Relaxed crystal structures

NiGa2Se4 (I-4), no spin, relaxed in r2SCAN:
{"group": "I-4", "cell": {"a": 5.381, "c": 11.035}, "sites": [["Ni", "2a", 0, 0, 0], ["Ga", "2b", 0, 0, 0.5], ["Ga", "2c", 0, 0.5, 0.25], ["Se", "8g", 0.2566, 0.2243, 0.1287]]}

NiGa2Se4 (C2), relaxed in r2SCAN:
{"group": "C2", "cell": {"a": 7.729, "b": 10.661, "c": 5.555, "beta": 133.25}, "sites": [["Ni", "2a", 0, 0, 0], ["Ga", "2a", 0, 0.5168, 0], ["Ga", "2b", 0, 0.2613, 0.5], ["Se", "4c", 0.244, 0.8875, 0.5094], ["Se", "4c", 0.2484, 0.1447, 0.0142]]}
